Relaxed structures from a DFT study of CH2CHCHCO adsorbed on Ru(0001)

They can include metastable forms and reference structures, such as a clean host or a free molecule. Learned potentials proposed many of the starting structures, and made any amorphous part.

A slab (C4H4ORu64), relaxed in rev-vdW-DF2 with the first 32 atoms held:
73
Lattice="10.8425 0 0 -5.4212 9.3898 0 0 0 22.5" pbc="T T F"
Ru 0 1.565 6
Ru 2.711 1.565 6
Ru 5.421 1.565 6
Ru 8.132 1.565 6
Ru -1.355 3.912 6
Ru 1.355 3.912 6
Ru 4.066 3.912 6
Ru 6.777 3.912 6
Ru -2.711 6.26 6
Ru 0 6.26 6
Ru 2.711 6.26 6
Ru 5.421 6.26 6
Ru -4.066 8.607 6
Ru -1.355 8.607 6
Ru 1.355 8.607 6
Ru 4.066 8.607 6
Ru 1.355 0.783 8.138
Ru 4.066 0.783 8.138
Ru 6.777 0.783 8.138
Ru 9.487 0.783 8.138
Ru 0 3.13 8.138
Ru 2.711 3.13 8.138
Ru 5.421 3.13 8.138
Ru 8.132 3.13 8.138
Ru -1.355 5.477 8.138
Ru 1.355 5.477 8.138
Ru 4.066 5.477 8.138
Ru 6.777 5.477 8.138
Ru -2.711 7.825 8.138
Ru 0 7.825 8.138
Ru 2.711 7.825 8.138
Ru 5.421 7.825 8.138
Ru 4.079 3.906 10.25
Ru 5.426 6.263 10.248
Ru 0.007 1.564 10.264
Ru 2.717 1.566 10.272
Ru 5.43 1.555 10.251
Ru 8.138 1.564 10.278
Ru -1.347 3.907 10.267
Ru 1.36 3.904 10.266
Ru 6.78 3.909 10.268
Ru -2.701 6.261 10.267
Ru 0.009 6.254 10.279
Ru 2.716 6.258 10.261
Ru -4.057 8.602 10.27
Ru -1.347 8.6 10.277
Ru 1.368 8.603 10.274
Ru 4.075 8.603 10.275
Ru 4.067 0.744 12.322
Ru 1.346 0.763 12.325
Ru 6.784 0.793 12.331
Ru 9.495 0.78 12.335
Ru -0.009 3.128 12.327
Ru 8.128 3.101 12.33
Ru -1.323 5.485 12.321
Ru 1.342 5.487 12.321
Ru 0.016 7.814 12.332
Ru 2.708 7.835 12.33
Ru -2.68 7.852 12.322
Ru 5.43 7.855 12.327
Ru 2.701 3.101 12.361
Ru 5.449 3.109 12.385
Ru 4.085 5.506 12.357
Ru 6.836 5.483 12.413
C 4.355 3.853 13.98
O 3.29 3.182 14.348
C 4.582 5.185 14.486
C 5.901 5.809 14.497
C 7.151 5.129 14.565
H 7.15 4.064 14.818
H 5.896 6.869 14.79
H -2.833 5.69 14.943
H 3.82 5.598 15.161

A slab (C4H4ORu64), relaxed in rev-vdW-DF2 with the first 32 atoms held:
73
Lattice="10.8425 0 0 -5.4212 9.3898 0 0 0 22.5" pbc="T T F"
Ru 0 1.565 6
Ru 2.711 1.565 6
Ru 5.421 1.565 6
Ru 8.132 1.565 6
Ru -1.355 3.912 6
Ru 1.355 3.912 6
Ru 4.066 3.912 6
Ru 6.777 3.912 6
Ru -2.711 6.26 6
Ru 0 6.26 6
Ru 2.711 6.26 6
Ru 5.421 6.26 6
Ru -4.066 8.607 6
Ru -1.355 8.607 6
Ru 1.355 8.607 6
Ru 4.066 8.607 6
Ru 1.355 0.783 8.138
Ru 4.066 0.783 8.138
Ru 6.777 0.783 8.138
Ru 9.487 0.783 8.138
Ru 0 3.13 8.138
Ru 2.711 3.13 8.138
Ru 5.421 3.13 8.138
Ru 8.132 3.13 8.138
Ru -1.355 5.477 8.138
Ru 1.355 5.477 8.138
Ru 4.066 5.477 8.138
Ru 6.777 5.477 8.138
Ru -2.711 7.825 8.138
Ru 0 7.825 8.138
Ru 2.711 7.825 8.138
Ru 5.421 7.825 8.138
Ru 1.356 8.608 10.23
Ru 0.011 1.553 10.266
Ru 2.715 1.569 10.277
Ru 5.432 1.56 10.267
Ru 8.141 1.552 10.279
Ru -1.342 3.904 10.271
Ru 1.366 3.909 10.265
Ru 4.076 3.894 10.255
Ru 6.783 3.908 10.269
Ru -2.701 6.25 10.271
Ru 0.001 6.268 10.273
Ru 2.712 6.269 10.258
Ru 5.439 6.26 10.267
Ru -4.05 8.606 10.276
Ru -1.346 8.599 10.281
Ru 4.065 8.595 10.274
Ru 1.374 0.782 12.327
Ru 4.08 0.769 12.326
Ru 6.788 0.761 12.327
Ru 9.483 0.81 12.335
Ru -0.028 3.108 12.322
Ru 5.465 3.096 12.322
Ru 8.135 3.134 12.333
Ru -1.352 5.471 12.328
Ru 1.312 5.474 12.35
Ru 4.1 5.451 12.339
Ru 6.814 5.453 12.323
Ru -2.682 7.816 12.33
Ru 0.018 7.83 12.331
Ru 2.713 3.121 12.39
Ru 2.721 7.812 12.408
Ru 5.444 7.851 12.363
C 3.847 7.094 14.006
C 2.639 4.87 14.243
H 1.623 5.402 14.286
O 4.861 7.829 14.384
C 3.779 5.723 14.481
C 2.607 3.46 14.551
H 1.659 3.062 14.926
H 3.491 3.045 15.047
H 4.57 5.379 15.159

A slab (C4H4ORu64), relaxed in rev-vdW-DF2 with the first 32 atoms held:
73
Lattice="10.8425 0 0 -5.4212 9.3898 0 0 0 22.5" pbc="T T F"
Ru 0 1.565 6
Ru 2.711 1.565 6
Ru 5.421 1.565 6
Ru 8.132 1.565 6
Ru -1.355 3.912 6
Ru 1.355 3.912 6
Ru 4.066 3.912 6
Ru 6.777 3.912 6
Ru -2.711 6.26 6
Ru 0 6.26 6
Ru 2.711 6.26 6
Ru 5.421 6.26 6
Ru -4.066 8.607 6
Ru -1.355 8.607 6
Ru 1.355 8.607 6
Ru 4.066 8.607 6
Ru 1.355 0.783 8.138
Ru 4.066 0.783 8.138
Ru 6.777 0.783 8.138
Ru 9.487 0.783 8.138
Ru 0 3.13 8.138
Ru 2.711 3.13 8.138
Ru 5.421 3.13 8.138
Ru 8.132 3.13 8.138
Ru -1.355 5.477 8.138
Ru 1.355 5.477 8.138
Ru 4.066 5.477 8.138
Ru 6.777 5.477 8.138
Ru -2.711 7.825 8.138
Ru 0 7.825 8.138
Ru 2.711 7.825 8.138
Ru 5.421 7.825 8.138
Ru -4.046 8.611 10.241
Ru 0.008 1.565 10.271
Ru 2.717 1.558 10.285
Ru 5.432 1.558 10.276
Ru 8.127 1.566 10.271
Ru -1.351 3.908 10.26
Ru 1.36 3.912 10.271
Ru 4.07 3.904 10.258
Ru 6.783 3.913 10.276
Ru -2.708 6.26 10.268
Ru 0.004 6.254 10.265
Ru 2.723 6.256 10.254
Ru 5.429 6.259 10.262
Ru -1.346 8.603 10.274
Ru 1.361 8.607 10.26
Ru 4.072 8.598 10.268
Ru 1.382 0.795 12.329
Ru 4.088 0.775 12.332
Ru 6.764 0.792 12.33
Ru -0.01 3.14 12.321
Ru 2.706 3.09 12.324
Ru 5.426 3.133 12.333
Ru 8.129 3.142 12.332
Ru -1.373 5.474 12.325
Ru 6.778 5.463 12.333
Ru -2.684 7.81 12.321
Ru -0.024 7.838 12.32
Ru 9.497 0.816 12.351
Ru 1.342 5.448 12.359
Ru 4.101 5.452 12.392
Ru 2.719 7.83 12.366
Ru 5.419 7.858 12.412
C 2.984 6.172 13.985
C 5.162 9.205 14.201
H 9.719 0.559 14.309
O 1.899 5.548 14.357
C 3.344 7.476 14.472
C 4.783 7.839 14.469
H 0.642 0.222 14.687
H 5.473 7.216 15.051
H 2.682 7.943 15.218

A slab (C4H4ORu64), relaxed in rev-vdW-DF2 with the first 32 atoms held:
73
Lattice="10.8425 0 0 -5.4212 9.3898 0 0 0 22.5" pbc="T T F"
Ru 0 1.565 6
Ru 2.711 1.565 6
Ru 5.421 1.565 6
Ru 8.132 1.565 6
Ru -1.355 3.912 6
Ru 1.355 3.912 6
Ru 4.066 3.912 6
Ru 6.777 3.912 6
Ru -2.711 6.26 6
Ru 0 6.26 6
Ru 2.711 6.26 6
Ru 5.421 6.26 6
Ru -4.066 8.607 6
Ru -1.355 8.607 6
Ru 1.355 8.607 6
Ru 4.066 8.607 6
Ru 1.355 0.783 8.138
Ru 4.066 0.783 8.138
Ru 6.777 0.783 8.138
Ru 9.487 0.783 8.138
Ru 0 3.13 8.138
Ru 2.711 3.13 8.138
Ru 5.421 3.13 8.138
Ru 8.132 3.13 8.138
Ru -1.355 5.477 8.138
Ru 1.355 5.477 8.138
Ru 4.066 5.477 8.138
Ru 6.777 5.477 8.138
Ru -2.711 7.825 8.138
Ru 0 7.825 8.138
Ru 2.711 7.825 8.138
Ru 5.421 7.825 8.138
Ru -4.058 8.597 10.25
Ru 0.003 1.564 10.258
Ru 2.725 1.565 10.258
Ru 5.431 1.558 10.274
Ru 8.137 1.555 10.252
Ru -1.342 3.903 10.276
Ru 1.359 3.915 10.266
Ru 4.068 3.911 10.273
Ru 6.78 3.908 10.281
Ru 5.428 6.239 10.262
Ru -2.705 6.266 10.269
Ru 0.01 6.256 10.261
Ru 2.715 6.255 10.27
Ru -1.351 8.603 10.261
Ru 1.364 8.604 10.276
Ru 4.063 8.606 10.282
Ru 1.378 0.786 12.348
Ru 4.095 0.792 12.321
Ru 6.791 0.777 12.331
Ru 2.739 3.141 12.319
Ru 5.401 3.118 12.335
Ru 8.111 3.15 12.322
Ru 6.781 5.43 12.321
Ru -1.349 5.49 12.318
Ru 1.36 5.488 12.33
Ru 4.068 5.467 12.327
Ru 0.007 7.823 12.327
Ru 2.695 7.827 12.34
Ru 5.385 7.78 12.341
Ru 9.459 0.748 12.412
Ru -0.024 3.158 12.367
Ru -2.716 7.806 12.39
C -0.159 1.358 13.984
C -4.272 8.602 14.242
H 5.601 7.99 14.281
O -0.32 2.606 14.357
C 0.979 0.622 14.492
C -3.066 7.87 14.548
H -3.193 6.849 14.923
H -2.268 8.429 15.048
H 1.663 1.137 15.176

A slab (C4H4ORu64), relaxed in rev-vdW-DF2 with the first 32 atoms held:
73
Lattice="10.8425 0 0 -5.4212 9.3898 0 0 0 22.5" pbc="T T F"
Ru 0 1.565 6
Ru 2.711 1.565 6
Ru 5.421 1.565 6
Ru 8.132 1.565 6
Ru -1.355 3.912 6
Ru 1.355 3.912 6
Ru 4.066 3.912 6
Ru 6.777 3.912 6
Ru -2.711 6.26 6
Ru 0 6.26 6
Ru 2.711 6.26 6
Ru 5.421 6.26 6
Ru -4.066 8.607 6
Ru -1.355 8.607 6
Ru 1.355 8.607 6
Ru 4.066 8.607 6
Ru 1.355 0.783 8.138
Ru 4.066 0.783 8.138
Ru 6.777 0.783 8.138
Ru 9.487 0.783 8.138
Ru 0 3.13 8.138
Ru 2.711 3.13 8.138
Ru 5.421 3.13 8.138
Ru 8.132 3.13 8.138
Ru -1.355 5.477 8.138
Ru 1.355 5.477 8.138
Ru 4.066 5.477 8.138
Ru 6.777 5.477 8.138
Ru -2.711 7.825 8.138
Ru 0 7.825 8.138
Ru 2.711 7.825 8.138
Ru 5.421 7.825 8.138
Ru -1.338 3.918 10.225
Ru 4.072 8.597 10.241
Ru -0.001 1.568 10.274
Ru 2.715 1.559 10.274
Ru 5.418 1.559 10.263
Ru 8.152 1.574 10.265
Ru 1.364 3.91 10.279
Ru 4.064 3.913 10.27
Ru 6.795 3.903 10.276
Ru -2.703 6.249 10.275
Ru 2.715 6.249 10.277
Ru 0.004 6.262 10.267
Ru 5.427 6.255 10.275
Ru -4.07 8.604 10.269
Ru -1.343 8.607 10.272
Ru 1.357 8.595 10.27
Ru 1.375 0.79 12.328
Ru 4.038 0.753 12.329
Ru -0.005 3.143 12.325
Ru 2.684 3.126 12.328
Ru -1.359 5.471 12.329
Ru 1.352 5.466 12.328
Ru 4.055 5.469 12.323
Ru 6.793 5.512 12.327
Ru -2.71 7.831 12.328
Ru -0.023 7.807 12.331
Ru 5.439 7.815 12.336
Ru 6.785 0.768 12.352
Ru 9.505 0.754 12.436
Ru 5.403 3.149 12.354
Ru 8.117 3.15 12.39
Ru 2.707 7.799 12.354
C 7.008 2.48 14.005
C 3.775 8.834 14.223
H 2.918 8.081 14.31
O 5.93 3.101 14.38
C 8.797 0.806 14.475
C 7.354 1.157 14.462
H 4.671 8.436 14.721
H 9.475 1.443 15.056
H 6.691 0.685 15.204
